Relaxed structures: P63/mmc Hf(10-10) on Fm-3m ZrN(100)

2 cells of Hf(10-10) on 3 of ZrN(100), with [1-210] along [011]; the film is strained by +1.8% and −3.3% in the plane and +0.1% along its normal. The learned potential PET-MAD placed the film on the substrate, for up to three pairs of terminations. DFT then relaxed up to 6 Å on each side of the interface, with the rest of the substrate held and the rest of the film rigid, and the same atoms of each slab alone.

The interface (Hf20N18Zr18), relaxed in r2SCAN+rVV10:
56
Lattice="3.2387 0 0 0 9.716 0 0 0 40.32" pbc="T T F"
N 0.004 0.001 7.258
N 0.004 3.24 7.258
N 0.004 6.478 7.258
Zr 1.621 1.62 7.461
Zr 1.621 4.858 7.461
Zr 1.621 8.097 7.461
N 1.621 1.619 9.613
Zr 3.238 3.237 9.646
N 1.621 4.857 9.613
Zr 3.238 6.476 9.646
N 1.621 8.096 9.613
Zr 3.238 9.715 9.646
N 0 0 11.922
Zr 1.619 1.619 11.922
N 0 3.239 11.922
Zr 1.619 4.858 11.922
N 0 6.477 11.922
Zr 1.619 8.097 11.922
Zr 0 0 14.212
N 1.619 1.619 14.212
Zr 0 3.239 14.212
N 1.619 4.858 14.212
Zr 0 6.477 14.212
N 1.619 8.097 14.212
Zr 1.62 4.858 16.422
Zr 1.62 1.58 16.532
N 0.001 3.218 16.485
N 0.001 6.498 16.486
Zr 1.62 8.136 16.533
N 0.001 0 16.613
N 1.622 4.858 18.634
Zr 0.002 3.319 18.705
Zr 0.002 6.398 18.707
N 1.62 1.661 18.842
N 1.62 8.056 18.842
Zr 0.001 0.001 19.038
Hf 1.619 2.118 21.095
Hf 1.619 7.6 21.096
Hf 3.228 4.864 21.934
Hf 3.236 0.003 22.296
Hf 0.009 2.448 23.963
Hf 0.009 7.276 23.966
Hf 1.626 4.862 24.827
Hf 1.626 0.004 24.948
Hf 1.628 2.433 26.745
Hf 1.628 7.291 26.745
Hf 0.01 0.004 27.633
Hf 0.01 4.862 27.633
Hf 3.233 2.435 29.482
Hf 3.233 7.293 29.482
Hf 1.616 0.008 30.406
Hf 1.616 4.866 30.406
Hf 1.607 2.436 32.206
Hf 1.607 7.294 32.206
Hf 3.225 0.009 33.115
Hf 3.225 4.867 33.115

The strained slab of P63/mmc Hf(10-10) alone (Hf20), relaxed in r2SCAN+rVV10:
20
Lattice="3.2387 0 0 0 9.716 0 0 0 25.6" pbc="T T F"
Hf 1.641 2.434 6.869
Hf 1.641 7.291 6.868
Hf 0.021 0.004 7.747
Hf 0.021 4.862 7.747
Hf 0.028 2.432 9.591
Hf 0.028 7.29 9.59
Hf 1.647 0.003 10.491
Hf 1.647 4.861 10.49
Hf 1.651 2.431 12.363
Hf 1.651 7.289 12.363
Hf 0.033 0.002 13.251
Hf 0.033 4.86 13.251
Hf 0.018 2.433 15.1
Hf 0.018 7.291 15.1
Hf 1.639 0.006 16.024
Hf 1.639 4.864 16.024
Hf 1.63 2.434 17.824
Hf 1.63 7.292 17.824
Hf 0.01 0.007 18.733
Hf 0.01 4.865 18.733
